Relaxed structures from a DFT study of C on Ga's site at the antiphase boundary on (110) in GaP (F-43m); after sliding sideways from the ideal structure

They can include metastable forms, forms that only their symmetry keeps from distorting, and reference structures, such as a clean host or a free molecule. Many lattices were held, and may come from another functional. Learned potentials proposed many of the starting structures, and made any amorphous part.

A periodic cell with the fault and a point defect at one site (1 C, 107 Ga and 108 P atoms, charge +1), relaxed in r2SCAN:
216
Lattice="0 10.9329 0 -11.5961 0 0 0 0 34.8195" pbc="T T T"
Ga -9.666 2.954 0.957
Ga -5.797 2.97 0.977
Ga -1.929 2.954 0.957
P -7.744 4.329 0.973
P -3.851 4.329 0.973
P 0.001 4.324 0.957
Ga -9.665 8.413 0.985
Ga -5.798 8.379 0.98
Ga -1.93 8.413 0.985
P -7.722 9.762 0.953
P -3.873 9.762 0.954
P 0.001 9.779 1.052
Ga -7.723 0.207 2.855
Ga -3.874 0.207 2.855
P -9.66 1.567 2.897
P -5.798 1.579 2.909
P -1.936 1.567 2.897
Ga -7.773 5.664 2.921
Ga -3.823 5.664 2.921
Ga 0 5.692 2.874
P -5.798 6.99 2.937
Ga 0 0.233 2.985
P -9.694 7.093 2.969
P -1.902 7.093 2.97
P -7.777 4.246 4.827
P -3.821 4.246 4.827
P -0.001 4.315 4.789
Ga -5.799 8.391 4.838
P -7.715 9.777 4.776
P -3.883 9.776 4.776
Ga -9.738 2.878 4.852
Ga -5.799 2.942 4.85
Ga -1.86 2.878 4.851
Ga -9.675 8.488 4.922
Ga -1.923 8.488 4.923
P -0.001 10.002 5.14
P -9.956 1.273 6.749
P -1.643 1.273 6.749
Ga -7.772 0.023 6.795
Ga -3.827 0.023 6.796
C -0.002 0.171 6.758
P -5.8 1.483 6.759
Ga -7.742 5.538 6.794
Ga -3.857 5.538 6.794
Ga -0.001 5.552 6.796
P -5.8 6.944 6.755
P -9.665 6.974 6.755
P -1.935 6.974 6.755
Ga -0.002 9.682 8.434
P -9.742 2.485 8.617
P -1.858 2.485 8.617
Ga -7.759 3.95 8.591
Ga -3.841 3.951 8.591
Ga -0.002 4 8.631
P -9.717 8.144 8.618
P -1.883 8.144 8.618
P -5.8 2.571 8.672
P -5.8 8.032 8.675
Ga -7.72 9.463 8.661
Ga -3.88 9.463 8.661
Ga -9.663 1.142 10.604
Ga -5.8 1.14 10.608
Ga -1.937 1.142 10.604
P -7.779 5.235 10.592
P -3.821 5.235 10.592
P -0.002 5.249 10.63
Ga -9.698 6.649 10.567
Ga -5.8 6.555 10.57
Ga -1.902 6.649 10.567
P -0.002 10.73 10.56
P -7.731 10.713 10.653
P -3.869 10.713 10.653
P -9.667 2.53 12.522
P -1.932 2.53 12.523
P -5.799 2.55 12.514
P -9.664 7.989 12.517
P -5.8 7.958 12.504
P -1.936 7.989 12.517
Ga -0.002 9.344 12.509
Ga -7.745 3.909 12.554
Ga -3.854 3.909 12.554
Ga -0.001 3.898 12.57
Ga -7.723 9.345 12.57
Ga -3.877 9.345 12.57
P -0.001 10.72 14.438
Ga -9.664 1.153 14.468
Ga -5.8 1.171 14.467
Ga -1.935 1.153 14.468
P -7.735 5.26 14.482
P -3.863 5.261 14.482
P -0.001 5.258 14.489
Ga -9.667 6.625 14.476
Ga -5.799 6.62 14.476
Ga -1.931 6.625 14.476
P -7.726 10.724 14.481
P -3.873 10.724 14.481
P -9.665 2.518 16.408
P -5.799 2.526 16.411
P -1.933 2.518 16.408
Ga -7.734 3.89 16.413
Ga -3.864 3.889 16.414
Ga -0.001 3.886 16.418
P -9.664 7.995 16.408
P -5.799 7.99 16.411
P -1.934 7.995 16.408
Ga -7.729 9.361 16.417
Ga -3.869 9.361 16.417
Ga -0.001 9.36 16.391
P -7.733 5.259 18.336
P -3.864 5.259 18.336
P 0 5.258 18.338
P -7.731 10.726 18.34
P -3.866 10.726 18.34
P 0 10.723 18.324
Ga -9.665 1.157 18.361
Ga -5.798 1.159 18.362
Ga -1.932 1.157 18.361
Ga -9.665 6.626 18.359
Ga -5.798 6.622 18.36
Ga -1.932 6.626 18.359
P -9.664 2.525 20.304
P -5.798 2.527 20.305
P -1.932 2.525 20.304
Ga -7.732 3.893 20.267
Ga -3.865 3.893 20.267
Ga 0 3.892 20.269
P -9.664 7.992 20.304
P -5.798 7.99 20.304
P -1.933 7.992 20.304
Ga -7.73 9.358 20.268
Ga -3.866 9.358 20.268
Ga 0 9.359 20.26
Ga -9.664 1.142 22.246
Ga -5.798 1.143 22.247
Ga -1.932 1.142 22.246
P -7.731 5.249 22.191
P -3.864 5.249 22.191
P 0 5.249 22.192
Ga -9.664 6.61 22.247
Ga -5.798 6.608 22.247
Ga -1.932 6.61 22.247
P -7.73 10.716 22.191
P -3.865 10.716 22.191
P 0 10.714 22.188
P -9.663 2.594 24.169
P -5.798 2.596 24.169
P -1.931 2.594 24.169
Ga -7.731 4.013 24.208
Ga -3.864 4.013 24.208
Ga 0.001 4.013 24.208
P -9.663 8.063 24.17
P -5.797 8.061 24.169
P -1.932 8.063 24.17
Ga -7.73 9.48 24.208
Ga -3.865 9.48 24.208
Ga 0.001 9.481 24.209
Ga -7.729 0.093 26.056
Ga -3.866 0.093 26.056
Ga 0.001 0.092 26.063
P -9.662 1.511 26.097
P -5.797 1.513 26.097
P -1.932 1.511 26.098
Ga -7.731 5.559 26.057
Ga -3.864 5.559 26.057
Ga 0.001 5.56 26.056
P -9.663 6.979 26.098
P -5.797 6.977 26.096
P -1.932 6.979 26.098
Ga -9.664 2.965 28.017
Ga -5.797 2.967 28.017
Ga -1.93 2.965 28.017
Ga -9.663 8.432 28.02
Ga -5.797 8.429 28.017
Ga -1.931 8.432 28.02
P -7.731 4.325 28.076
P -3.863 4.326 28.076
P 0.001 4.326 28.074
P -7.729 9.79 28.073
P -3.865 9.79 28.073
P 0.001 9.792 28.086
Ga -7.728 0.216 29.994
Ga -3.865 0.216 29.994
Ga 0.001 0.213 30.016
P -9.663 1.58 29.96
P -5.797 1.585 29.961
P -1.931 1.58 29.96
Ga -7.732 5.682 29.999
Ga -3.862 5.682 29.999
Ga 0.001 5.683 29.996
P -5.797 7.047 29.961
P -9.664 7.052 29.967
P -1.93 7.052 29.967
Ga -9.664 2.943 31.902
Ga -1.93 2.943 31.902
Ga -5.797 2.952 31.903
P -11.595 4.312 31.925
P -7.734 4.313 31.93
P -3.86 4.313 31.93
Ga -9.663 8.42 31.911
Ga -5.797 8.415 31.902
Ga -1.931 8.42 31.911
P -7.728 9.783 31.925
P -3.866 9.783 31.925
P -11.595 9.786 31.962
Ga -7.722 0.213 33.848
Ga -3.872 0.213 33.849
Ga -7.735 5.683 33.85
Ga -3.859 5.683 33.85
Ga 0.001 5.684 33.841
P -5.797 7.041 33.848
Ga 0.001 0.212 33.904
P -9.661 1.576 33.855
P -5.797 1.595 33.86
P -1.933 1.576 33.855
P -9.666 7.054 33.861
P -1.928 7.054 33.862

A periodic cell with the fault and a point defect at one site (1 C, 107 Ga and 108 P atoms, charge +1), relaxed in r2SCAN:
216
Lattice="0 10.9329 0 -11.5961 0 0 0 0 34.8195" pbc="T T T"
P -7.726 4.299 0.946
P -3.866 4.302 0.947
P -0.006 4.299 0.946
Ga -5.792 2.934 0.956
Ga -1.94 2.934 0.955
Ga -9.664 8.425 0.973
Ga -5.84 8.392 1.021
Ga -1.891 8.392 1.021
P -3.866 9.722 0.983
P -11.569 9.823 1.013
P -7.758 9.823 1.013
Ga -9.664 2.973 1.052
Ga -3.866 0.18 2.872
P -5.785 1.57 2.907
P -1.946 1.57 2.907
Ga -11.517 5.589 2.896
Ga -7.811 5.589 2.897
Ga -3.866 5.641 2.878
P -9.664 7.04 2.911
P -5.841 6.953 2.95
P -1.891 6.953 2.95
Ga -11.583 0.272 2.954
Ga -7.744 0.272 2.954
P -9.663 1.779 3.219
Ga -5.856 2.906 4.848
Ga -1.877 2.906 4.848
C -9.665 2.951 4.832
P -11.294 4.09 4.793
P -8.036 4.09 4.794
P -3.866 4.283 4.793
Ga -9.665 8.424 4.837
Ga -5.797 8.388 4.831
Ga -1.936 8.388 4.831
P -7.72 9.762 4.791
P -3.867 9.75 4.783
P -0.013 9.762 4.791
P -9.665 1.689 6.437
Ga -11.559 0.158 6.732
Ga -7.772 0.158 6.732
P -5.827 6.917 6.706
P -1.907 6.917 6.706
P -9.665 6.976 6.746
Ga -3.867 0.058 6.791
P -5.79 1.493 6.765
P -1.944 1.493 6.765
Ga -11.529 5.493 6.773
Ga -7.8 5.493 6.774
Ga -3.867 5.538 6.787
P -9.665 2.606 8.508
Ga -7.725 4.005 8.64
Ga -3.867 4.017 8.643
Ga -0.008 4.005 8.64
P -5.847 8.054 8.613
P -1.887 8.055 8.613
Ga -3.867 9.433 8.612
Ga -11.552 9.523 8.606
Ga -7.776 9.522 8.606
P -5.795 2.593 8.678
P -1.939 2.593 8.677
P -9.664 8.063 8.666
Ga -9.665 1.138 10.523
Ga -5.789 1.137 10.592
Ga -1.945 1.137 10.593
P -11.595 5.251 10.636
P -7.736 5.25 10.637
P -3.867 5.28 10.631
Ga -9.665 6.612 10.599
Ga -5.816 6.628 10.574
Ga -1.918 6.629 10.574
P -7.731 10.723 10.625
P -3.867 10.689 10.622
P -0.002 10.724 10.625
P -9.665 2.528 12.47
P -5.792 2.53 12.518
P -1.942 2.53 12.517
P -9.665 7.996 12.525
P -5.805 7.997 12.515
P -1.929 7.998 12.515
Ga -7.73 3.891 12.562
Ga -3.867 3.912 12.56
Ga -0.003 3.891 12.561
Ga -11.594 9.364 12.564
Ga -7.736 9.365 12.564
Ga -3.867 9.358 12.566
Ga -9.665 1.164 14.445
Ga -5.795 1.166 14.474
Ga -1.938 1.166 14.473
P -7.733 5.258 14.483
P -3.867 5.268 14.485
P -0.001 5.257 14.482
Ga -9.665 6.625 14.477
Ga -5.803 6.629 14.47
Ga -1.93 6.629 14.469
P -7.732 10.735 14.479
P -3.867 10.728 14.484
P -0.002 10.734 14.479
P -9.665 2.526 16.396
P -5.798 2.528 16.414
P -1.935 2.528 16.414
Ga -7.732 3.894 16.417
Ga -3.867 3.898 16.418
Ga -0.001 3.894 16.417
P -9.665 7.995 16.413
P -5.802 7.995 16.41
P -1.932 7.994 16.41
Ga -7.733 9.365 16.414
Ga -3.867 9.361 16.417
Ga 0 9.364 16.414
P -7.733 5.262 18.341
P -3.866 5.265 18.342
P 0 5.261 18.341
P -7.732 10.73 18.339
P -3.866 10.727 18.341
P -0.001 10.729 18.34
Ga -9.665 1.162 18.353
Ga -5.798 1.162 18.363
Ga -1.934 1.162 18.363
Ga -9.665 6.629 18.363
Ga -5.801 6.629 18.361
Ga -1.932 6.629 18.361
P -9.664 2.527 20.303
P -5.798 2.528 20.308
P -1.934 2.528 20.308
Ga -7.731 3.895 20.269
Ga -3.866 3.896 20.27
Ga -0.001 3.895 20.27
P -9.664 7.995 20.309
P -5.8 7.994 20.308
P -1.933 7.995 20.308
Ga -7.732 9.363 20.269
Ga -3.866 9.361 20.27
Ga 0 9.363 20.27
Ga -9.664 1.146 22.249
Ga -5.798 1.145 22.249
Ga -1.933 1.145 22.249
P -7.732 5.25 22.196
P -3.866 5.252 22.196
P 0 5.25 22.196
Ga -9.664 6.611 22.249
Ga -5.799 6.611 22.249
Ga -1.932 6.611 22.249
P -7.732 10.718 22.196
P -3.866 10.717 22.196
P -0.001 10.718 22.196
P -9.664 2.596 24.179
P -5.798 2.597 24.174
P -1.933 2.597 24.174
Ga -7.731 4.014 24.211
Ga -3.866 4.016 24.211
Ga 0 4.014 24.212
P -9.664 8.063 24.174
P -5.799 8.063 24.174
P -1.932 8.063 24.175
Ga -7.731 9.482 24.211
Ga -3.866 9.48 24.211
Ga 0 9.482 24.212
Ga -7.731 0.092 26.062
Ga -3.866 0.091 26.06
Ga 0 0.092 26.063
P -9.663 1.51 26.109
P -5.798 1.511 26.101
P -1.933 1.511 26.101
Ga -7.731 5.559 26.06
Ga -3.866 5.561 26.06
Ga 0.001 5.56 26.061
P -9.663 6.979 26.102
P -5.799 6.979 26.103
P -1.932 6.979 26.103
Ga -9.663 2.962 28.036
Ga -5.797 2.963 28.02
Ga -1.934 2.964 28.02
Ga -9.663 8.431 28.023
Ga -5.8 8.43 28.025
Ga -1.93 8.431 28.025
P -7.731 4.321 28.079
P -3.865 4.325 28.079
P 0 4.321 28.079
P -11.595 9.793 28.084
P -7.732 9.793 28.084
P -3.865 9.788 28.08
Ga -7.731 0.218 30.008
Ga -3.866 0.213 30
Ga 0.001 0.217 30.008
P -9.664 1.585 29.996
P -5.796 1.583 29.967
P -1.934 1.582 29.966
Ga -11.595 5.673 30.001
Ga -7.731 5.674 30.001
Ga -3.865 5.682 30
P -9.663 7.043 29.965
P -5.801 7.046 29.97
P -1.929 7.045 29.97
Ga -5.791 2.944 31.911
Ga -1.94 2.943 31.911
P -7.729 4.307 31.937
P -3.865 4.323 31.938
P -0.002 4.306 31.937
Ga -9.663 8.414 31.902
Ga -5.803 8.414 31.911
Ga -1.928 8.413 31.911
P -11.593 9.781 31.939
P -7.734 9.782 31.938
P -3.865 9.77 31.927
Ga -9.663 2.944 31.955
Ga -11.594 5.686 33.844
Ga -7.734 5.686 33.844
Ga -11.595 0.207 33.866
Ga -7.731 0.207 33.866
Ga -3.865 0.175 33.863
P -9.663 1.574 33.934
P -5.79 1.56 33.854
P -1.94 1.56 33.853
Ga -3.866 5.698 33.858
P -9.664 7.057 33.858
P -5.811 7.061 33.873
P -1.92 7.061 33.873

A periodic cell with the fault and a point defect at one site (1 C, 107 Ga and 108 P atoms, charge +1), relaxed in r2SCAN:
216
Lattice="0 10.9329 0 -11.5961 0 0 0 0 34.8195" pbc="T T T"
P 0.001 4.306 0.945
P -7.717 9.762 0.94
P -3.878 9.762 0.94
Ga -9.734 2.864 0.978
Ga -5.797 2.92 0.97
Ga -1.86 2.864 0.977
P -7.772 4.234 0.984
P -3.822 4.234 0.984
Ga -5.797 8.371 0.972
Ga -9.682 8.471 1.045
Ga -1.913 8.471 1.045
P 0.001 9.991 1.256
Ga -7.781 0.155 2.863
Ga -3.814 0.155 2.863
C 0 0.203 2.866
P -9.958 1.35 2.898
P -1.637 1.35 2.898
P -5.797 1.544 2.902
Ga -7.738 5.637 2.87
Ga -3.857 5.637 2.87
Ga 0.001 5.667 2.864
P -9.662 7.028 2.914
P -5.798 6.997 2.91
P -1.933 7.028 2.914
P 0 10.008 4.482
P -7.777 4.231 4.746
P -3.819 4.231 4.746
Ga -9.744 2.874 4.821
Ga -5.798 2.932 4.827
Ga -1.852 2.874 4.821
P 0 4.317 4.784
Ga -5.798 8.391 4.832
Ga -9.687 8.498 4.765
Ga -1.908 8.498 4.765
P -7.717 9.778 4.791
P -3.878 9.778 4.791
Ga 0 0.091 6.671
Ga -7.779 5.542 6.743
Ga -3.818 5.542 6.743
P -5.798 6.925 6.717
P -9.693 7.021 6.694
P -1.903 7.021 6.694
Ga -7.72 0.086 6.805
Ga -3.876 0.086 6.805
P -9.662 1.491 6.759
P -5.798 1.511 6.752
P -1.934 1.491 6.759
Ga 0 5.573 6.79
Ga -7.749 4.029 8.624
Ga -3.848 4.029 8.624
Ga 0 4.023 8.635
P -5.798 8.024 8.645
P -9.663 8.057 8.644
P -1.934 8.057 8.643
Ga -7.721 9.462 8.633
Ga -3.875 9.462 8.633
Ga 0 9.454 8.552
P -9.67 2.597 8.668
P -5.799 2.623 8.659
P -1.927 2.598 8.668
Ga -9.663 1.139 10.588
Ga -1.934 1.139 10.587
Ga -5.799 1.157 10.587
P -7.736 5.252 10.638
P -3.862 5.251 10.638
P -0.001 5.251 10.645
Ga -9.667 6.611 10.589
Ga -5.799 6.604 10.592
Ga -1.931 6.611 10.589
P -7.725 10.716 10.633
P -3.872 10.716 10.633
P 0 10.713 10.572
P -9.665 2.521 12.522
P -5.799 2.529 12.526
P -1.932 2.521 12.521
P -9.664 8 12.515
P -5.799 7.992 12.522
P -1.934 8 12.515
Ga -0.001 9.365 12.529
Ga -7.734 3.892 12.567
Ga -3.863 3.891 12.567
Ga -0.001 3.889 12.571
Ga -7.728 9.364 12.567
Ga -3.87 9.364 12.567
Ga -9.665 1.158 14.475
Ga -5.799 1.161 14.479
Ga -1.932 1.158 14.475
P -7.734 5.262 14.486
P -3.864 5.262 14.486
P -0.001 5.261 14.488
Ga -9.666 6.63 14.471
Ga -5.799 6.625 14.475
Ga -1.932 6.63 14.471
P -7.731 10.728 14.49
P -3.867 10.728 14.49
P -0.001 10.724 14.465
P -9.665 2.525 16.416
P -5.799 2.528 16.418
P -1.932 2.525 16.416
Ga -7.733 3.895 16.419
Ga -3.865 3.895 16.419
Ga -0.001 3.895 16.42
P -9.664 7.993 16.414
P -5.799 7.991 16.417
P -1.933 7.993 16.414
Ga -7.731 9.36 16.42
Ga -3.867 9.36 16.42
Ga -0.001 9.361 16.407
P -7.733 5.262 18.345
P -3.865 5.261 18.345
P -0.001 5.261 18.346
P -7.731 10.728 18.346
P -3.866 10.728 18.346
P -0.001 10.726 18.339
Ga -9.665 1.16 18.365
Ga -5.799 1.162 18.365
Ga -1.932 1.16 18.365
Ga -9.665 6.628 18.365
Ga -5.799 6.626 18.365
Ga -1.932 6.628 18.365
P -9.664 2.527 20.312
P -5.799 2.528 20.312
P -1.933 2.527 20.312
Ga -7.732 3.895 20.273
Ga -3.865 3.895 20.273
Ga -0.001 3.895 20.274
P -9.664 7.995 20.312
P -5.799 7.993 20.312
P -1.933 7.995 20.312
Ga -7.73 9.362 20.273
Ga -3.867 9.362 20.273
Ga 0 9.362 20.273
P -7.732 5.252 22.2
P -3.864 5.252 22.2
P 0 5.252 22.199
P -7.731 10.718 22.199
P -3.866 10.718 22.199
P 0 10.717 22.205
Ga -9.664 1.145 22.252
Ga -5.798 1.146 22.252
Ga -1.933 1.145 22.252
Ga -9.664 6.613 22.253
Ga -5.798 6.61 22.252
Ga -1.932 6.613 22.253
P -9.665 2.597 24.178
P -5.798 2.6 24.177
P -1.932 2.597 24.178
Ga -7.732 4.017 24.215
Ga -3.864 4.017 24.215
Ga 0 4.017 24.213
P -9.663 8.065 24.181
P -5.798 8.062 24.177
P -1.933 8.065 24.181
Ga -7.73 9.482 24.213
Ga -3.866 9.482 24.213
Ga 0 9.482 24.223
Ga -7.729 0.095 26.06
Ga -3.867 0.095 26.06
Ga 0 0.092 26.081
P -9.663 1.511 26.106
P -5.798 1.516 26.104
P -1.933 1.511 26.106
Ga -7.732 5.561 26.065
Ga -3.863 5.561 26.065
Ga 0 5.562 26.062
P -9.664 6.982 26.11
P -5.798 6.978 26.106
P -1.932 6.982 26.11
Ga -9.664 2.962 28.023
Ga -5.797 2.969 28.023
Ga -1.931 2.962 28.023
Ga -9.663 8.437 28.03
Ga -5.797 8.432 28.022
Ga -1.932 8.437 28.03
P -7.734 4.325 28.085
P -3.861 4.325 28.085
P 0.001 4.324 28.08
P -7.728 9.795 28.081
P -3.867 9.795 28.081
P 0.001 9.796 28.113
Ga -7.723 0.215 30.004
Ga -3.871 0.215 30.004
P -9.662 1.578 29.971
P -5.797 1.595 29.974
P -1.932 1.577 29.971
Ga -7.734 5.685 30.004
Ga -3.86 5.685 30.004
Ga 0.001 5.685 29.996
P -5.797 7.043 29.964
P -9.666 7.054 29.976
P -1.929 7.054 29.976
Ga 0.001 0.213 30.051
Ga -9.664 2.956 31.897
Ga -5.797 2.968 31.915
Ga -1.93 2.956 31.897
P -7.742 4.33 31.945
P -3.852 4.33 31.945
P 0.001 4.324 31.93
Ga -9.664 8.412 31.924
Ga -5.797 8.382 31.919
Ga -1.93 8.412 31.924
P -7.723 9.763 31.926
P -3.871 9.763 31.926
P -11.595 9.778 32.013
Ga -7.722 0.203 33.834
Ga -3.872 0.203 33.834
P -9.656 1.57 33.836
P -5.797 1.576 33.844
P -1.938 1.57 33.836
Ga 0.001 5.693 33.848
Ga 0.001 0.243 33.937
Ga -7.77 5.664 33.895
Ga -3.824 5.664 33.895
P -5.797 6.995 33.875
P -9.691 7.093 33.905
P -1.903 7.093 33.905

A periodic cell with the fault and a point defect at one site (1 C, 107 Ga and 108 P atoms, charge +1), relaxed in r2SCAN:
216
Lattice="0 10.9329 0 -11.5961 0 0 0 0 34.8195" pbc="T T T"
C -9.665 2.934 0.947
P -11.3 4.079 0.94
P -8.028 4.078 0.94
P -3.865 4.277 0.944
P -3.865 9.73 0.943
P -7.726 9.752 0.942
P -0.005 9.752 0.941
Ga -5.849 2.887 0.959
Ga -1.882 2.887 0.959
Ga -9.663 8.397 0.96
Ga -5.803 8.367 0.961
Ga -1.929 8.367 0.961
P -9.663 1.784 2.572
Ga -11.574 0.274 2.778
Ga -7.751 0.274 2.778
Ga -11.519 5.591 2.842
Ga -7.808 5.59 2.842
Ga -3.865 0.175 2.854
P -5.786 1.565 2.905
P -1.944 1.564 2.905
Ga -3.865 5.65 2.858
P -9.663 7.039 2.903
P -5.842 6.965 2.866
P -1.889 6.965 2.867
Ga -9.664 2.978 4.742
P -11.563 9.844 4.722
P -7.765 9.844 4.723
Ga -5.792 2.95 4.845
Ga -1.94 2.95 4.845
P -7.727 4.306 4.789
P -3.866 4.313 4.784
P -0.004 4.306 4.789
Ga -9.664 8.447 4.83
Ga -5.841 8.421 4.783
Ga -1.891 8.421 4.783
P -3.866 9.74 4.752
P -9.664 1.492 6.681
P -5.794 1.496 6.744
P -1.937 1.495 6.744
P -9.664 6.99 6.742
P -5.812 6.994 6.726
P -1.92 6.994 6.726
Ga -7.732 0.084 6.776
Ga -3.866 0.063 6.776
Ga 0.001 0.084 6.776
Ga -11.594 5.569 6.795
Ga -7.734 5.569 6.795
Ga -3.866 5.582 6.781
P -9.664 2.594 8.614
Ga -7.73 4.011 8.628
Ga -3.866 4.028 8.631
Ga -0.002 4.011 8.628
Ga -7.733 9.48 8.632
Ga -3.866 9.475 8.637
Ga 0.001 9.48 8.632
P -5.793 2.597 8.661
P -1.939 2.597 8.661
P -9.664 8.064 8.672
P -5.802 8.063 8.662
P -1.929 8.063 8.662
Ga -5.796 1.15 10.595
Ga -1.936 1.15 10.595
Ga -9.664 1.15 10.571
P -7.733 5.246 10.64
P 0.001 5.245 10.64
P -3.866 5.253 10.645
Ga -9.664 6.608 10.597
Ga -5.801 6.609 10.592
Ga -1.93 6.609 10.592
P -7.731 10.725 10.635
P -3.866 10.719 10.642
P -0.001 10.725 10.635
P -9.664 2.528 12.515
P -5.798 2.529 12.53
P -1.934 2.529 12.53
P -9.664 7.997 12.527
P -5.801 7.996 12.525
P -1.931 7.997 12.524
Ga -7.731 3.894 12.572
Ga -3.866 3.897 12.575
Ga 0 3.894 12.572
Ga -7.732 9.366 12.567
Ga -3.866 9.362 12.57
Ga 0.001 9.365 12.567
Ga -9.664 1.162 14.472
Ga -5.798 1.162 14.481
Ga -1.934 1.162 14.481
P -7.732 5.263 14.493
P -3.866 5.266 14.494
P 0 5.263 14.493
Ga -9.664 6.63 14.48
Ga -5.8 6.63 14.479
Ga -1.932 6.631 14.478
P -7.732 10.73 14.492
P -3.866 10.728 14.494
P 0 10.729 14.492
P -9.664 2.527 16.419
P -5.798 2.529 16.423
P -1.934 2.528 16.423
Ga -7.732 3.896 16.423
Ga -3.866 3.898 16.424
Ga 0 3.896 16.423
P -9.664 7.995 16.423
P -5.8 7.995 16.422
P -1.933 7.995 16.422
Ga -7.732 9.364 16.423
Ga -3.866 9.362 16.424
Ga 0 9.363 16.424
Ga -9.664 1.163 18.369
Ga -5.798 1.163 18.369
Ga -1.933 1.163 18.369
P -7.732 5.263 18.351
P -3.866 5.264 18.351
P 0 5.262 18.351
Ga -9.664 6.629 18.369
Ga -5.8 6.629 18.369
Ga -1.932 6.629 18.369
P -7.732 10.731 18.351
P -3.866 10.73 18.351
P -0.001 10.73 18.351
P -9.664 2.529 20.321
P -5.799 2.529 20.317
P -1.934 2.53 20.317
Ga -7.732 3.896 20.277
Ga -3.866 3.897 20.276
Ga 0 3.896 20.277
P -9.664 7.996 20.317
P -5.8 7.996 20.318
P -1.933 7.996 20.318
Ga -7.732 9.364 20.277
Ga -3.866 9.362 20.276
Ga 0 9.364 20.278
P -7.732 5.252 22.204
P -3.866 5.254 22.203
P 0 5.252 22.205
P -7.732 10.719 22.206
P -3.866 10.718 22.204
P -0.001 10.72 22.207
Ga -9.664 1.147 22.263
Ga -5.798 1.145 22.254
Ga -1.934 1.146 22.254
Ga -9.664 6.614 22.254
Ga -5.8 6.613 22.255
Ga -1.932 6.613 22.255
P -9.664 2.596 24.199
P -5.798 2.598 24.18
P -1.934 2.599 24.18
Ga -7.731 4.014 24.216
Ga -3.866 4.018 24.214
Ga -0.001 4.014 24.216
P -9.664 8.065 24.182
P -5.8 8.064 24.184
P -1.932 8.064 24.185
Ga -7.732 9.484 24.219
Ga -3.866 9.481 24.216
Ga 0 9.484 24.22
Ga -7.731 0.097 26.069
Ga -3.866 0.095 26.063
Ga -0.001 0.097 26.069
P -9.664 1.512 26.132
P -5.797 1.516 26.108
P -1.935 1.515 26.108
Ga -7.732 5.557 26.064
Ga -3.866 5.562 26.064
Ga 0.001 5.557 26.064
P -9.664 6.977 26.108
P -5.801 6.978 26.111
P -1.931 6.978 26.111
Ga -5.791 2.964 28.026
Ga -1.94 2.964 28.026
Ga -9.664 8.433 28.018
Ga -5.803 8.433 28.027
Ga -1.929 8.433 28.027
Ga -9.664 2.962 28.068
P -7.73 4.32 28.087
P -3.866 4.338 28.09
P -0.001 4.32 28.087
P -11.593 9.795 28.09
P -7.735 9.795 28.09
P -3.866 9.783 28.079
Ga -11.595 0.211 30.015
Ga -7.732 0.212 30.015
Ga -3.865 0.178 30.013
P -9.664 1.579 30.045
P -5.791 1.563 29.963
P -1.94 1.563 29.963
Ga -11.594 5.688 29.993
Ga -7.733 5.689 29.993
Ga -3.866 5.701 30.01
P -9.664 7.057 29.968
P -5.811 7.063 29.984
P -1.92 7.063 29.983
Ga -5.791 2.934 31.889
Ga -1.941 2.934 31.889
P -7.724 4.301 31.912
P -3.866 4.305 31.917
P -0.008 4.301 31.912
Ga -9.664 8.426 31.905
P -3.865 9.724 31.948
Ga -9.664 2.976 31.989
Ga -5.839 8.396 31.954
Ga -1.892 8.395 31.954
P -11.568 9.825 31.976
P -7.759 9.825 31.976
Ga -3.866 0.172 33.847
P -5.785 1.565 33.835
P -1.946 1.565 33.835
Ga -3.865 5.648 33.848
P -9.664 7.04 33.84
Ga -11.579 0.269 33.918
Ga -7.748 0.269 33.918
Ga -11.521 5.593 33.86
Ga -7.806 5.593 33.861
P -5.841 6.963 33.881
P -1.89 6.963 33.881
P -9.664 1.784 34.146
